Relaxed structures: R-3m MgCN2(01-12) on Imma Zn2SnO4(101) [spinel (111)]

4 cells of MgCN2(01-12) on 2 of Zn2SnO4(101), with [2-201] along [1-1-1]; the film is strained by +3.9% and −3.9% in the plane and −0.6% along its normal. The learned potential PET-MAD placed the film on the substrate, for up to three pairs of terminations. DFT then relaxed up to 6 Å on each side of the interface, with the rest of the substrate held and the rest of the film rigid, and the same atoms of each slab alone.

The interface (28 C, 28 Mg, 56 N, 80 O, 20 Sn and 40 Zn atoms), relaxed in r2SCAN+rVV10:
252
Lattice="-2.939 5.3651 0 -9.2958 -5.3651 0 0 0 56" pbc="T T F"
Zn -8.636 -0.339 7.312
Zn -8.955 -3.844 8.148
Zn -5.716 1.658 8.124
O -8.888 -1.935 8.23
O -10.181 0.592 8.204
O -7.394 0.719 8.194
O -4.175 0.649 8.333
O -5.74 3.475 8.316
O -1.223 0.619 8.37
O -2.545 3.327 8.405
O -5.854 -1.99 8.465
Zn -4.16 4.213 9.291
Sn -4.255 -1.083 9.406
Sn -2.668 1.545 9.409
Sn -10.418 -1.152 9.503
Sn -8.783 1.63 9.485
Zn -7.268 -1.124 9.652
O -8.858 -0.188 10.542
O -2.789 -0.178 10.612
O -7.302 2.487 10.639
O -4.04 2.52 10.624
O -10.462 -2.86 10.651
O -7.276 -2.903 10.669
O -11.836 -0.321 10.661
O -5.735 -0.325 10.681
Zn -8.883 -3.858 11.29
Zn -5.608 1.558 11.258
Zn -5.777 -1.985 11.942
Zn -2.704 3.379 11.904
Zn -8.966 -0.125 12.631
Zn -2.848 -0.125 12.631
O -10.571 -1.108 13.24
O -7.317 -1.101 13.244
O -4.454 -1.108 13.24
O -8.874 1.756 13.24
O -2.757 1.756 13.24
O -4.139 4.264 13.244
O -8.915 -3.779 13.251
O -5.736 1.586 13.251
Zn -10.49 -2.845 14.398
Sn -7.432 -2.845 14.398
Sn -11.96 -0.163 14.398
Sn -5.843 -0.163 14.398
Zn -7.312 2.52 14.398
Sn -4.253 2.52 14.398
O -5.949 -1.912 15.546
O -2.77 3.453 15.546
O -8.928 -2.082 15.557
O -10.485 0.775 15.553
O -7.231 0.782 15.557
O -4.368 0.775 15.553
O -1.114 0.782 15.557
O -5.75 3.283 15.557
Zn -8.837 -0.201 16.165
Zn -2.72 -0.201 16.165
Zn -9.027 -3.712 16.86
Zn -5.848 1.653 16.86
Zn -6.038 -1.859 17.555
Zn -2.86 3.506 17.555
O -10.508 -2.835 18.167
O -7.644 -2.842 18.163
O -8.927 -0.148 18.174
O -2.809 -0.148 18.174
O -12.065 0.022 18.163
O -5.947 0.022 18.163
O -7.329 2.53 18.167
O -4.466 2.523 18.163
Sn -9.033 -1.897 19.322
Zn -10.502 0.786 19.322
Sn -7.444 0.786 19.322
Zn -4.385 0.786 19.322
Sn -1.326 0.786 19.322
Sn -5.854 3.468 19.322
O -9.139 -3.646 20.469
O -10.421 -0.952 20.48
O -7.558 -0.959 20.476
O -4.304 -0.952 20.48
O -8.94 1.549 20.48
O -2.822 1.549 20.48
O -5.96 1.719 20.469
O -4.379 4.406 20.476
Zn -5.91 -1.935 21.088
Zn -2.731 3.43 21.088
Zn -9.039 -0.081 21.783
Zn -2.921 -0.081 21.783
Zn -9.229 -3.593 22.478
Zn -6.05 1.772 22.478
O -5.999 -1.882 23.097
O -9.137 -1.712 23.086
O -3.02 -1.712 23.086
O -10.52 0.796 23.09
O -7.656 0.789 23.086
O -4.402 0.796 23.09
O -1.538 0.789 23.086
O -2.821 3.483 23.097
Sn -10.634 -0.949 24.245
Zn -7.575 -0.949 24.245
Sn -4.516 -0.949 24.245
Sn -9.044 1.734 24.245
Sn -2.927 1.734 24.245
Zn -4.397 4.417 24.245
O -10.748 -2.693 25.399
O -7.494 -2.686 25.403
O -12.13 -0.185 25.403
O -6.013 -0.185 25.403
O -9.151 -0.015 25.392
O -3.033 -0.015 25.392
O -7.57 2.672 25.399
O -4.316 2.679 25.403
Zn -5.885 1.694 25.957
Zn -9.12 -3.687 26.092
Zn -6.328 -1.689 26.666
Zn -2.865 3.509 26.776
Zn -9.272 -0.035 27.384
Zn -3.006 0.071 27.385
O -6.265 -3.485 27.845
O -4.71 -0.85 27.853
O -10.791 -1.006 28.024
O -2.959 1.889 28.024
O -9.188 -3.628 28.113
O -7.578 -0.919 28.126
O -5.947 1.714 28.055
O -4.401 4.394 28.099
Zn -7.532 2.677 28.331
Sn -7.641 -2.763 29.224
Sn -6.009 -0.047 29.245
Sn -12.14 -0.063 29.257
Sn -4.396 2.637 29.269
Zn -10.639 -2.765 29.503
O -5.952 -1.925 30.072
O -10.558 0.839 30.176
O -4.496 0.839 30.203
O -2.89 3.54 30.266
O -8.954 -2.049 30.573
O -1.192 0.823 30.552
O -5.755 3.392 30.596
Zn -9.066 -0.159 30.701
Zn -2.882 -0.035 30.687
O -7.293 0.653 30.658
Zn -7.434 2.551 30.935
N -3.15 0.015 32.741
N -9.226 0.016 32.754
N -4.711 -2.669 32.886
Mg -8.867 -2.109 32.869
Mg -1.067 0.669 32.858
N -1.565 2.7 32.858
C -10.258 0.625 33.016
C -4.168 0.631 33.02
C -2.574 3.329 33.035
C -5.762 -2.059 33.082
Mg -7.203 0.591 33.07
Mg -5.556 3.331 33.059
N -8.334 -4.13 33.285
N -6.799 -1.466 33.279
N -5.188 1.236 33.312
N -3.604 3.975 33.278
N -8.939 -1.973 35.191
N -7.353 0.7 35.232
N -1.239 0.719 35.203
N -5.767 3.398 35.232
Mg -8.511 -4.046 35.542
C -9.939 -1.371 35.55
Mg -3.704 4.016 35.52
Mg -6.928 -1.373 35.577
C -3.837 -1.369 35.573
C -8.358 1.307 35.575
Mg -5.3 1.324 35.575
C -2.24 1.318 35.554
N -6.424 -3.449 35.913
N -10.94 -0.76 35.911
N -4.853 -0.772 35.909
N -3.251 1.919 35.909
N -8.724 -3.949 37.707
N -7.135 -1.267 37.707
N -5.546 1.416 37.707
N -3.957 4.098 37.707
C -9.664 -3.293 38.143
Mg -6.605 -3.295 38.141
Mg -11.133 -0.613 38.141
C -8.075 -0.61 38.143
Mg -5.016 -0.613 38.141
C -1.958 -0.61 38.143
C -6.486 2.072 38.143
Mg -3.426 2.07 38.141
N -10.606 -2.638 38.58
N -9.017 0.045 38.58
N -2.899 0.045 38.58
N -7.427 2.727 38.58
N -7.001 -3.158 40.301
N -11.529 -0.476 40.301
N -5.412 -0.475 40.301
N -3.823 2.207 40.301
C -7.941 -2.501 40.737
Mg -4.882 -2.504 40.736
Mg -9.41 0.178 40.736
C -6.352 0.181 40.737
Mg -3.293 0.178 40.736
C -0.235 0.181 40.737
C -4.763 2.864 40.737
Mg -1.703 2.861 40.736
N -8.883 -1.847 41.174
N -7.294 0.836 41.174
N -1.176 0.836 41.174
N -5.704 3.519 41.174
N -5.278 -2.367 42.895
N -9.806 0.316 42.895
N -3.689 0.316 42.895
N -2.1 2.998 42.895
C -7.808 -4.393 43.331
Mg -9.276 -1.713 43.33
C -6.218 -1.71 43.331
Mg -3.159 -1.713 43.33
Mg -7.687 0.97 43.33
C -4.629 0.973 43.331
Mg -1.57 0.97 43.33
C -3.04 3.655 43.331
N -8.749 -3.738 43.768
N -7.16 -1.055 43.768
N -5.571 1.627 43.768
N -3.981 4.31 43.768
N -9.479 -1.543 45.546
N -3.361 -1.543 45.546
N -7.889 1.14 45.546
N -1.772 1.14 45.546
Mg -9.014 -3.621 45.938
C -10.485 -0.939 45.886
Mg -7.424 -0.938 45.938
C -4.367 -0.939 45.886
C -8.896 1.744 45.886
Mg -5.835 1.745 45.938
C -2.778 1.744 45.886
Mg -4.246 4.427 45.938
N -6.96 -3.02 46.222
N -11.489 -0.337 46.222
N -5.371 -0.337 46.222
N -3.782 2.345 46.222
N -9.129 -3.548 48.22
N -7.54 -0.866 48.22
N -5.951 1.817 48.22
N -4.362 4.499 48.22
Mg -7.06 -2.96 48.378
Mg -11.588 -0.277 48.378
Mg -5.471 -0.277 48.378
Mg -3.882 2.405 48.378
C -10.167 -2.932 48.497
C -8.578 -0.25 48.497
C -2.46 -0.25 48.497
C -6.989 2.433 48.497
N -5.073 -2.327 48.721
N -9.601 0.355 48.721
N -3.484 0.355 48.721
N -1.895 3.038 48.721

The strained slab of R-3m MgCN2(01-12) alone (28 C, 28 Mg and 56 N atoms), relaxed in r2SCAN+rVV10:
112
Lattice="-2.939 5.3651 0 -9.2958 -5.3651 0 0 0 30.24" pbc="T T F"
N -4.743 -2.64 7.118
N -9.271 0.042 7.118
N -3.154 0.042 7.118
N -1.565 2.725 7.117
C -5.768 -2.033 7.348
C -10.297 0.649 7.348
C -4.179 0.649 7.348
C -2.59 3.332 7.348
Mg -8.873 -2.006 7.487
Mg -7.284 0.677 7.488
Mg -1.167 0.677 7.487
Mg -5.695 3.359 7.488
N -8.398 -4.099 7.622
N -6.809 -1.417 7.622
N -5.219 1.266 7.623
N -3.63 3.949 7.623
N -8.971 -1.95 9.629
N -7.382 0.733 9.63
N -1.265 0.733 9.629
N -5.793 3.415 9.63
Mg -8.508 -4.032 9.92
Mg -6.919 -1.349 9.92
Mg -5.33 1.334 9.92
Mg -3.741 4.016 9.92
C -9.979 -1.347 9.965
C -3.862 -1.347 9.965
C -8.39 1.336 9.965
C -2.272 1.336 9.965
N -6.46 -3.425 10.301
N -10.989 -0.742 10.301
N -4.871 -0.742 10.301
N -3.282 1.941 10.301
N -8.762 -3.922 12.09
N -7.173 -1.24 12.09
N -5.584 1.443 12.09
N -3.995 4.125 12.09
C -9.702 -3.265 12.527
Mg -6.643 -3.268 12.525
Mg -11.171 -0.586 12.525
C -8.113 -0.583 12.527
Mg -5.054 -0.586 12.525
C -1.996 -0.583 12.527
C -6.524 2.1 12.527
Mg -3.464 2.097 12.525
N -10.644 -2.611 12.964
N -4.526 -2.611 12.964
N -9.055 0.072 12.964
N -2.937 0.072 12.964
N -7.039 -3.131 14.685
N -11.567 -0.448 14.685
N -5.45 -0.448 14.685
N -3.861 2.234 14.685
C -7.979 -2.474 15.121
Mg -4.92 -2.477 15.119
Mg -9.448 0.206 15.119
C -6.39 0.208 15.121
Mg -3.331 0.206 15.119
C -0.273 0.208 15.121
C -4.801 2.891 15.121
Mg -1.741 2.888 15.119
N -8.921 -1.82 15.558
N -7.332 0.863 15.558
N -1.214 0.863 15.558
N -5.742 3.546 15.558
N -5.316 -2.34 17.279
N -9.844 0.343 17.279
N -3.727 0.343 17.279
N -2.138 3.025 17.279
C -7.846 -4.365 17.715
Mg -9.314 -1.686 17.714
C -6.256 -1.683 17.715
Mg -3.197 -1.686 17.714
Mg -7.725 0.997 17.714
C -4.667 1 17.715
Mg -1.608 0.997 17.714
C -3.078 3.682 17.715
N -8.787 -3.711 18.152
N -7.198 -1.028 18.152
N -5.609 1.654 18.152
N -4.019 4.337 18.152
N -9.517 -1.516 19.93
N -3.399 -1.516 19.93
N -7.927 1.167 19.93
N -1.81 1.167 19.93
Mg -9.052 -3.593 20.322
C -10.523 -0.912 20.27
Mg -7.462 -0.911 20.322
C -4.405 -0.912 20.27
C -8.934 1.771 20.27
Mg -5.873 1.772 20.322
C -2.816 1.771 20.27
Mg -4.284 4.454 20.322
N -6.998 -2.993 20.606
N -11.527 -0.31 20.606
N -5.409 -0.31 20.606
N -3.82 2.372 20.606
N -9.167 -3.521 22.604
N -7.578 -0.839 22.604
N -1.461 -0.839 22.604
N -5.989 1.844 22.604
Mg -7.098 -2.933 22.761
Mg -11.626 -0.25 22.761
Mg -5.509 -0.25 22.761
Mg -3.92 2.432 22.761
C -10.205 -2.905 22.881
C -8.616 -0.223 22.881
C -2.498 -0.223 22.881
C -7.027 2.46 22.881
N -5.111 -2.3 23.105
N -9.639 0.382 23.105
N -3.522 0.382 23.105
N -1.933 3.065 23.105
